Relaxed structures from a DFT study of CF4 adsorbed on hydroxylated monoclinic HfO2(-111), with 2.3 terminal OH, 2.3 bridging OH and 2.3 H2O per nm²

They can include metastable forms and reference structures, such as a clean host or a free molecule. Learned potentials proposed many of the starting structures, and made any amorphous part.

A slab (CF4H24Hf36O84), relaxed in r2SCAN+rVV10 with the first 54 atoms held:
149
Lattice="11.8704 0 0 -4.9449 11.0328 0 0 0 28" pbc="T T F"
H 5.781 0.335 5.001
H 0.175 4.016 5.002
H 6.436 7.677 5
H 2.74 1.61 5.149
H 3.403 8.965 5.148
O 3.085 2.509 5.249
H 2.27 3.106 5.204
H 9.008 5.277 5.155
O -2.521 6.178 5.25
H 8.532 6.772 5.204
O 3.746 9.864 5.249
H 2.93 10.46 5.204
O 6.57 0.337 5.549
O 0.965 4.016 5.55
O 7.226 7.679 5.548
H 7.351 2.435 5.778
H 1.745 6.111 5.779
H -3.86 9.795 5.774
O 7.866 3.129 6.224
O 2.26 6.805 6.224
O -3.345 10.486 6.223
O 10.631 0.476 6.784
O 5.026 4.154 6.785
O -0.58 7.831 6.784
O 4.208 0.469 6.934
O -1.397 4.146 6.936
O 4.867 7.824 6.936
Hf 9.511 2.274 7.338
Hf 3.906 5.952 7.338
Hf -1.699 9.63 7.337
Hf 3.778 2.548 7.42
Hf -1.828 6.225 7.42
Hf 4.438 9.903 7.42
O 8.237 0.675 7.487
O 2.632 4.353 7.487
O -2.974 8.031 7.483
Hf 6.253 0.118 7.598
O 1.75 1.951 7.561
Hf 0.649 3.796 7.598
O 8.016 5.628 7.565
Hf 6.913 7.473 7.598
O 2.41 9.307 7.561
Hf 0.501 0.396 7.899
Hf 6.766 4.074 7.9
Hf 1.161 7.751 7.899
O 5.815 2.093 8.199
O 0.21 5.771 8.199
O 6.476 9.449 8.198
O -0.583 2.231 8.48
O 5.682 5.909 8.48
O 0.077 9.586 8.479
O 8.479 3.11 8.806
O 2.873 6.789 8.806
O -2.731 10.466 8.805
O 3.739 2.848 9.461
O -1.866 6.526 9.46
O 4.399 10.203 9.459
O 6.619 0.162 9.84
O 1.014 3.839 9.84
O 7.279 7.516 9.839
O 0.205 0.294 10.022
O 6.471 3.97 10.022
O 0.864 7.647 10.022
Hf 5.461 1.995 10.361
Hf -0.143 5.672 10.36
Hf 6.123 9.349 10.359
O 4.206 0.415 10.605
Hf -0.265 2.294 10.624
O -1.4 4.091 10.603
Hf 6.001 5.969 10.618
O 4.867 7.768 10.607
Hf 0.396 9.647 10.617
O 9.647 1.683 10.818
Hf 8.512 3.486 10.811
O 4.041 5.36 10.813
Hf 2.904 7.161 10.81
O -1.563 9.039 10.815
Hf -2.701 10.842 10.809
Hf 8.393 0.1 11.038
Hf 2.787 3.78 11.042
Hf -2.817 7.456 11.039
O 1.77 1.807 11.398
O 8.037 5.481 11.398
O 2.432 9.157 11.394
O 7.234 1.94 11.575
O 1.627 5.613 11.575
O -3.977 9.294 11.571
O 4.516 2.929 11.944
O -1.092 6.599 11.942
O 5.173 10.279 11.938
O -0.247 2.655 12.639
O 6.018 6.316 12.632
O 0.415 10.001 12.628
O 3.231 7.217 12.944
O -2.375 10.9 12.94
O 8.84 3.548 12.95
O 2.434 3.678 13.193
O -3.174 7.357 13.186
O 3.089 11.026 13.184
Hf 1.482 1.702 13.524
Hf 7.748 5.38 13.526
Hf 2.143 9.055 13.522
Hf 7.599 1.962 13.798
Hf 1.992 5.644 13.809
O 0.897 7.496 13.849
Hf -3.614 9.324 13.799
O 0.238 0.139 13.857
O 5.61 1.414 13.902
O 6.51 3.816 13.88
O 0.005 5.091 13.93
O 6.27 8.767 13.905
Hf 4.475 3.224 13.977
Hf -1.133 6.908 13.973
Hf 5.131 10.579 13.971
Hf -1.272 3.502 14.12
Hf 4.995 7.178 14.098
Hf -0.61 10.857 14.094
O 9.642 1.608 14.46
O 4.038 5.295 14.484
O -1.572 8.98 14.475
O 3.225 1.626 14.636
O -2.383 5.321 14.639
O 3.883 8.98 14.636
O 0.398 2.636 15.198
O 6.653 6.34 15.197
O 1.045 10.006 15.196
H 7.167 7.048 15.626
H 1.561 10.713 15.625
H 0.909 3.327 15.654
O 7.28 1.653 15.841
O -3.94 9.062 15.848
O 1.677 5.427 15.86
H 11.134 0.472 16.244
H 5.967 2.617 16.208
O 5.17 3.229 16.166
H 0.382 6.37 16.202
O -0.425 6.976 16.151
H -0.064 7.873 16.212
H 6.628 10.003 16.2
O 5.826 10.612 16.156
H 5.536 4.118 16.267
H 8.083 1.605 16.367
H 2.473 5.428 16.399
H -3.145 9.06 16.39
F 9.901 3.421 16.838
F 8.02 4.471 17.133
C 9.182 4.185 17.685
F -2.022 5.282 17.949
F 8.989 3.488 18.792

A slab (CF4H24Hf36O84), relaxed in r2SCAN+rVV10 with the first 54 atoms held:
149
Lattice="11.8704 0 0 -4.9449 11.0328 0 0 0 28" pbc="T T F"
H 5.781 0.335 5.001
H 0.175 4.016 5.002
H 6.436 7.677 5
H 2.74 1.61 5.149
H 3.403 8.965 5.148
O 3.085 2.509 5.249
H 2.27 3.106 5.204
H 9.008 5.277 5.155
O -2.521 6.178 5.25
H 8.532 6.772 5.204
O 3.746 9.864 5.249
H 2.93 10.46 5.204
O 6.57 0.337 5.549
O 0.965 4.016 5.55
O 7.226 7.679 5.548
H 7.351 2.435 5.778
H 1.745 6.111 5.779
H -3.86 9.795 5.774
O 7.866 3.129 6.224
O 2.26 6.805 6.224
O -3.345 10.486 6.223
O 10.631 0.476 6.784
O 5.026 4.154 6.785
O -0.58 7.831 6.784
O 4.208 0.469 6.934
O -1.397 4.146 6.936
O 4.867 7.824 6.936
Hf 9.511 2.274 7.338
Hf 3.906 5.952 7.338
Hf -1.699 9.63 7.337
Hf 3.778 2.548 7.42
Hf -1.828 6.225 7.42
Hf 4.438 9.903 7.42
O 8.237 0.675 7.487
O 2.632 4.353 7.487
O -2.974 8.031 7.483
Hf 6.253 0.118 7.598
O 1.75 1.951 7.561
Hf 0.649 3.796 7.598
O 8.016 5.628 7.565
Hf 6.913 7.473 7.598
O 2.41 9.307 7.561
Hf 0.501 0.396 7.899
Hf 6.766 4.074 7.9
Hf 1.161 7.751 7.899
O 5.815 2.093 8.199
O 0.21 5.771 8.199
O 6.476 9.449 8.198
O -0.583 2.231 8.48
O 5.682 5.909 8.48
O 0.077 9.586 8.479
O 8.479 3.11 8.806
O 2.873 6.789 8.806
O -2.731 10.466 8.805
O 3.739 2.848 9.461
O -1.866 6.526 9.46
O 4.399 10.203 9.459
O 6.619 0.162 9.839
O 1.014 3.839 9.839
O 7.279 7.516 9.839
O 0.205 0.294 10.022
O 6.471 3.97 10.022
O 0.864 7.647 10.022
Hf 5.461 1.995 10.361
Hf -0.143 5.672 10.36
Hf 6.122 9.349 10.359
O 4.205 0.415 10.605
Hf -0.265 2.294 10.624
O -1.4 4.091 10.603
Hf 6.001 5.969 10.618
O 4.866 7.768 10.607
Hf 0.396 9.647 10.617
O 9.647 1.684 10.818
Hf 8.511 3.486 10.811
O 4.041 5.361 10.812
Hf 2.904 7.161 10.81
O -1.563 9.039 10.814
Hf -2.701 10.842 10.809
Hf 8.393 0.1 11.038
Hf 2.787 3.78 11.041
Hf -2.817 7.456 11.039
O 1.77 1.807 11.398
O 8.037 5.481 11.398
O 2.432 9.158 11.394
O 7.234 1.94 11.575
O 1.626 5.614 11.575
O -3.978 9.293 11.57
O 4.516 2.93 11.943
O -1.092 6.599 11.942
O 5.174 10.28 11.938
O -0.248 2.655 12.639
O 6.017 6.315 12.632
O 0.415 10.001 12.627
O 3.231 7.217 12.943
O -2.376 10.899 12.94
O 8.839 3.548 12.95
O 2.434 3.678 13.193
O -3.174 7.357 13.186
O 3.089 11.026 13.183
Hf 1.482 1.702 13.525
Hf 7.747 5.38 13.526
Hf 2.142 9.055 13.522
Hf 7.598 1.962 13.799
Hf 1.992 5.644 13.808
O 0.897 7.496 13.848
Hf -3.615 9.323 13.799
O 0.237 0.139 13.859
O 5.61 1.414 13.901
O 6.51 3.816 13.882
O 0.005 5.091 13.929
O 6.27 8.767 13.903
Hf 4.474 3.224 13.977
Hf -1.133 6.908 13.973
Hf 5.13 10.579 13.971
Hf -1.273 3.502 14.12
Hf 4.995 7.179 14.098
Hf -0.61 10.857 14.094
O 9.641 1.609 14.463
O 4.038 5.296 14.485
O -1.572 8.98 14.476
O 3.224 1.625 14.635
O -2.384 5.32 14.638
O 3.882 8.979 14.636
O 0.398 2.638 15.198
O 6.653 6.343 15.197
O 1.044 10.008 15.195
H 7.167 7.051 15.625
H 1.56 10.716 15.623
H 0.908 3.329 15.653
O 7.277 1.646 15.841
O -3.941 9.056 15.847
O 1.676 5.426 15.86
O -0.426 6.974 16.15
H 11.128 0.467 16.25
H 5.964 2.612 16.209
O 5.166 3.223 16.166
H 0.381 6.369 16.199
H -0.067 7.871 16.217
H 6.624 9.999 16.2
O 5.821 10.607 16.156
H 5.53 4.113 16.274
H 8.081 1.601 16.366
H 2.472 5.427 16.399
H -3.146 9.054 16.388
F 9.91 3.438 16.852
F 8.001 4.443 17.117
C 9.169 4.203 17.678
F -2.067 5.324 17.916
F 8.993 3.529 18.802

A slab (CF4H24Hf36O84), relaxed in r2SCAN+rVV10 with the first 54 atoms held:
149
Lattice="11.8704 0 0 -4.9449 11.0328 0 0 0 28" pbc="T T F"
H 5.781 0.335 5.001
H 0.175 4.016 5.002
H 6.436 7.677 5
H 2.74 1.61 5.149
H 3.403 8.965 5.148
O 3.085 2.509 5.249
H 2.27 3.106 5.204
H 9.008 5.277 5.155
O -2.521 6.178 5.25
H 8.532 6.772 5.204
O 3.746 9.864 5.249
H 2.93 10.46 5.204
O 6.57 0.337 5.549
O 0.965 4.016 5.55
O 7.226 7.679 5.548
H 7.351 2.435 5.778
H 1.745 6.111 5.779
H -3.86 9.795 5.774
O 7.866 3.129 6.224
O 2.26 6.805 6.224
O -3.345 10.486 6.223
O 10.631 0.476 6.784
O 5.026 4.154 6.785
O -0.58 7.831 6.784
O 4.208 0.469 6.934
O -1.397 4.146 6.936
O 4.867 7.824 6.936
Hf 9.511 2.274 7.338
Hf 3.906 5.952 7.338
Hf -1.699 9.63 7.337
Hf 3.778 2.548 7.42
Hf -1.828 6.225 7.42
Hf 4.438 9.903 7.42
O 8.237 0.675 7.487
O 2.632 4.353 7.487
O -2.974 8.031 7.483
Hf 6.253 0.118 7.598
O 1.75 1.951 7.561
Hf 0.649 3.796 7.598
O 8.016 5.628 7.565
Hf 6.913 7.473 7.598
O 2.41 9.307 7.561
Hf 0.501 0.396 7.899
Hf 6.766 4.074 7.9
Hf 1.161 7.751 7.899
O 5.815 2.093 8.199
O 0.21 5.771 8.199
O 6.476 9.449 8.198
O -0.583 2.231 8.48
O 5.682 5.909 8.48
O 0.077 9.586 8.479
O 8.479 3.11 8.806
O 2.873 6.789 8.806
O -2.731 10.466 8.805
O 3.738 2.846 9.46
O -1.867 6.525 9.46
O 4.398 10.201 9.461
O 6.618 0.161 9.839
O 1.013 3.838 9.839
O 7.279 7.518 9.839
O 0.206 0.291 10.021
O 6.47 3.969 10.022
O 0.865 7.649 10.022
Hf 5.462 1.993 10.36
Hf -0.144 5.672 10.361
Hf 6.121 9.35 10.361
O 4.206 0.413 10.606
Hf -0.265 2.291 10.617
O -1.399 4.091 10.609
Hf 6.001 5.969 10.617
O 4.866 7.771 10.609
Hf 0.395 9.648 10.622
O 9.645 1.684 10.81
Hf 8.509 3.484 10.811
O 4.04 5.361 10.812
Hf 2.903 7.164 10.81
O -1.564 9.038 10.814
Hf -2.699 10.84 10.811
Hf 8.392 0.103 11.04
Hf 2.788 3.779 11.038
Hf -2.816 7.455 11.038
O 1.77 1.803 11.398
O 8.038 5.481 11.396
O 2.429 9.162 11.399
O 7.231 1.936 11.574
O 1.627 5.616 11.571
O -3.977 9.293 11.576
O 4.514 2.924 11.941
O -1.09 6.605 11.941
O 5.177 10.292 11.941
O -0.251 2.633 12.633
O 6.016 6.315 12.627
O 0.406 10 12.64
O 8.835 3.538 12.944
O 3.225 7.219 12.941
O -2.374 10.897 12.947
O 2.429 3.678 13.184
O -3.17 7.351 13.184
O 3.092 11.031 13.192
Hf 1.48 1.699 13.525
Hf 7.745 5.378 13.525
Hf 2.14 9.055 13.526
Hf 7.597 1.965 13.807
Hf 1.988 5.643 13.8
Hf -3.618 9.313 13.8
O 0.246 0.133 13.898
O 5.609 1.413 13.923
O 6.503 3.817 13.854
O 0.001 5.09 13.901
O 0.895 7.494 13.867
O 6.262 8.766 13.877
Hf 4.472 3.229 13.972
Hf -1.136 6.901 13.977
Hf 5.131 10.576 13.976
Hf -1.272 3.498 14.099
Hf 4.993 7.177 14.093
Hf -0.613 10.856 14.115
O 9.643 1.616 14.484
O 4.03 5.298 14.477
O -1.58 8.978 14.496
O 3.219 1.639 14.629
O 9.487 5.301 14.636
O 3.883 8.979 14.635
O 0.393 2.664 15.199
O 6.65 6.337 15.19
O 1.057 9.998 15.197
H 0.905 3.377 15.623
H 7.163 7.059 15.607
H 1.566 10.691 15.651
O 1.659 5.368 15.847
O -3.979 8.925 15.827
O 7.281 1.734 15.857
H 5.991 2.673 16.193
O 5.182 3.276 16.151
H 5.537 4.174 16.229
H 0.357 6.308 16.2
O -0.447 6.917 16.16
H 6.602 9.913 16.195
O 5.82 10.547 16.165
H 11.157 0.392 16.28
H -0.086 7.81 16.259
H 8.076 1.736 16.398
H 2.451 5.367 16.392
H -3.191 8.927 16.378
F 1.944 0.316 17.088
F 4.106 0.444 17.061
F 2.91 2.179 17.605
C 2.997 0.873 17.673
F 3.045 0.49 18.939

A slab (CF4H24Hf36O84), relaxed in r2SCAN+rVV10 with the first 54 atoms held:
149
Lattice="11.8704 0 0 -4.9449 11.0328 0 0 0 28" pbc="T T F"
H 5.781 0.335 5.001
H 0.175 4.016 5.002
H 6.436 7.677 5
H 2.74 1.61 5.149
H 3.403 8.965 5.148
O 3.085 2.509 5.249
H 2.27 3.106 5.204
H 9.008 5.277 5.155
O -2.521 6.178 5.25
H 8.532 6.772 5.204
O 3.746 9.864 5.249
H 2.93 10.46 5.204
O 6.57 0.337 5.549
O 0.965 4.016 5.55
O 7.226 7.679 5.548
H 7.351 2.435 5.778
H 1.745 6.111 5.779
H -3.86 9.795 5.774
O 7.866 3.129 6.224
O 2.26 6.805 6.224
O -3.345 10.486 6.223
O 10.631 0.476 6.784
O 5.026 4.154 6.785
O -0.58 7.831 6.784
O 4.208 0.469 6.934
O -1.397 4.146 6.936
O 4.867 7.824 6.936
Hf 9.511 2.274 7.338
Hf 3.906 5.952 7.338
Hf -1.699 9.63 7.337
Hf 3.778 2.548 7.42
Hf -1.828 6.225 7.42
Hf 4.438 9.903 7.42
O 8.237 0.675 7.487
O 2.632 4.353 7.487
O -2.974 8.031 7.483
Hf 6.253 0.118 7.598
O 1.75 1.951 7.561
Hf 0.649 3.796 7.598
O 8.016 5.628 7.565
Hf 6.913 7.473 7.598
O 2.41 9.307 7.561
Hf 0.501 0.396 7.899
Hf 6.766 4.074 7.9
Hf 1.161 7.751 7.899
O 5.815 2.093 8.199
O 0.21 5.771 8.199
O 6.476 9.449 8.198
O -0.583 2.231 8.48
O 5.682 5.909 8.48
O 0.077 9.586 8.479
O 8.479 3.11 8.806
O 2.873 6.789 8.806
O -2.731 10.466 8.805
O 3.737 2.846 9.461
O -1.867 6.524 9.46
O 4.399 10.201 9.46
O 6.618 0.161 9.839
O 1.013 3.838 9.839
O 7.278 7.515 9.839
O 0.205 0.293 10.022
O 6.47 3.969 10.022
O 0.865 7.647 10.022
Hf 5.46 1.995 10.362
Hf -0.144 5.671 10.36
Hf 6.122 9.349 10.361
O 4.205 0.415 10.609
Hf -0.265 2.293 10.621
O -1.399 4.091 10.607
Hf 6 5.969 10.618
O 4.866 7.769 10.609
Hf 0.396 9.646 10.617
O 9.646 1.683 10.814
Hf 8.511 3.484 10.811
O 4.04 5.361 10.81
Hf 2.904 7.162 10.811
O -1.565 9.039 10.812
Hf -2.702 10.841 10.81
Hf 8.394 0.099 11.039
Hf 2.787 3.78 11.041
Hf -2.818 7.456 11.039
O 1.769 1.806 11.4
O 8.035 5.481 11.398
O 2.432 9.158 11.397
O 7.233 1.937 11.575
O 1.626 5.614 11.574
O -3.979 9.293 11.572
O 4.516 2.936 11.941
O -1.091 6.603 11.941
O 5.176 10.282 11.941
O -0.253 2.644 12.638
O 6.014 6.311 12.633
O 0.411 9.992 12.628
O 8.834 3.541 12.946
O 3.23 7.216 12.944
O -2.38 10.896 12.942
O 2.432 3.675 13.192
O -3.176 7.356 13.185
O 3.095 11.028 13.184
Hf 1.48 1.699 13.528
Hf 7.744 5.377 13.525
Hf 2.14 9.055 13.526
Hf 7.592 1.959 13.8
Hf 1.991 5.642 13.807
Hf -3.617 9.32 13.801
O 0.235 0.139 13.868
O 5.601 1.411 13.879
O 6.509 3.811 13.895
O 0.004 5.09 13.919
O 0.898 7.494 13.858
O 6.266 8.767 13.903
Hf 4.47 3.222 13.977
Hf -1.134 6.906 13.972
Hf 5.129 10.578 13.977
Hf -1.273 3.501 14.11
Hf 4.994 7.176 14.1
Hf -0.612 10.854 14.093
O 9.631 1.623 14.493
O 4.036 5.294 14.485
O -1.574 8.975 14.478
O 3.222 1.623 14.636
O 9.484 5.314 14.627
O 3.882 8.978 14.636
O 0.39 2.646 15.199
O 6.658 6.34 15.199
O 1.046 10.016 15.191
H 0.902 3.342 15.648
H 7.171 7.05 15.625
H 1.559 10.736 15.609
O 7.233 1.578 15.828
O -3.944 9.047 15.848
O 1.671 5.403 15.855
H 5.942 2.562 16.196
O 5.159 3.195 16.165
H 0.379 6.337 16.195
O -0.429 6.943 16.153
H -0.074 7.839 16.239
H 6.622 9.989 16.202
O 5.818 10.596 16.16
H 11.12 0.456 16.263
H 5.548 4.073 16.283
H 8.02 1.581 16.38
H 2.465 5.402 16.398
H -3.15 9.043 16.391
F 8.149 4.053 17.08
F -1.565 4.234 17.155
F 9.045 5.961 17.56
C 9.16 4.661 17.69
F 9.149 4.337 18.974
